Relaxed point defects in SnCd6Se8 (F-43m)

Each is one defect in a periodic cell, named by the atoms that it adds and removes. Nearby atoms may have rearranged, and its site needn't be the most stable one. Unless it was free, the lattice is the bulk crystal's, which may come from another functional.

One interstitial Cu atom (Cd24CuSe32Sn4), relaxed in r2SCAN+rVV10 with the lattice free:
61
Lattice="0 0 -11.9715 11.9715 0 0 0 -11.9715 0" pbc="T T T"
Cd 8.995 -8.975 -11.656
Cd 3.028 -3.008 -11.656
Se 7.309 -10.654 -10.674
Se 10.674 -7.289 -10.674
Se 1.349 -4.695 -10.674
Se 4.715 -1.329 -10.674
Se 1.533 -10.47 -10.476
Se 4.53 -7.474 -10.49
Se 7.493 -4.51 -10.49
Se 10.49 -1.513 -10.476
Cd 8.957 -11.736 -9.026
Cd 6.328 -8.975 -8.988
Cd 11.755 -8.937 -9.026
Cd 8.995 -6.308 -8.988
Cd 3.028 -5.676 -8.988
Cd 0.268 -3.046 -9.026
Cd 5.696 -3.008 -8.988
Cd 3.066 -0.248 -9.026
Se 4.516 -10.47 -7.493
Se 1.533 -7.487 -7.493
Se 10.49 -4.496 -7.493
Se 7.507 -1.513 -7.493
Se 10.61 -10.59 -7.373
Se 1.413 -1.393 -7.373
Se 7.309 -7.289 -7.309
Se 4.715 -4.695 -7.309
Cd 8.957 -8.937 -6.228
Cd 3.066 -3.046 -6.228
Sn 0.026 -5.992 -5.986
Cu 0.026 -0.006 -5.986
Sn 6.012 -0.006 -5.986
Cd 3.066 -8.937 -5.744
Cd 8.957 -3.046 -5.744
Se 4.715 -7.289 -4.662
Se 7.309 -4.695 -4.662
Se 1.413 -10.59 -4.598
Se 10.61 -1.393 -4.598
Se 7.507 -10.47 -4.478
Se 10.49 -7.487 -4.478
Se 1.533 -4.496 -4.478
Se 4.516 -1.513 -4.478
Cd 5.696 -8.975 -2.983
Cd 3.028 -6.308 -2.983
Cd 8.995 -5.676 -2.983
Cd 6.328 -3.008 -2.983
Cd 3.066 -11.736 -2.946
Cd 0.268 -8.937 -2.946
Cd 11.755 -3.046 -2.946
Cd 8.957 -0.248 -2.946
Se 10.49 -10.47 -1.495
Se 7.493 -7.474 -1.482
Se 4.53 -4.51 -1.482
Se 1.533 -1.513 -1.495
Se 4.715 -10.654 -1.297
Se 1.349 -7.289 -1.297
Se 10.674 -4.695 -1.297
Se 7.309 -1.329 -1.297
Cd 3.028 -8.975 -0.316
Cd 8.995 -3.008 -0.316
Sn 6.012 -5.992 0
Sn 0.026 -0.006 0
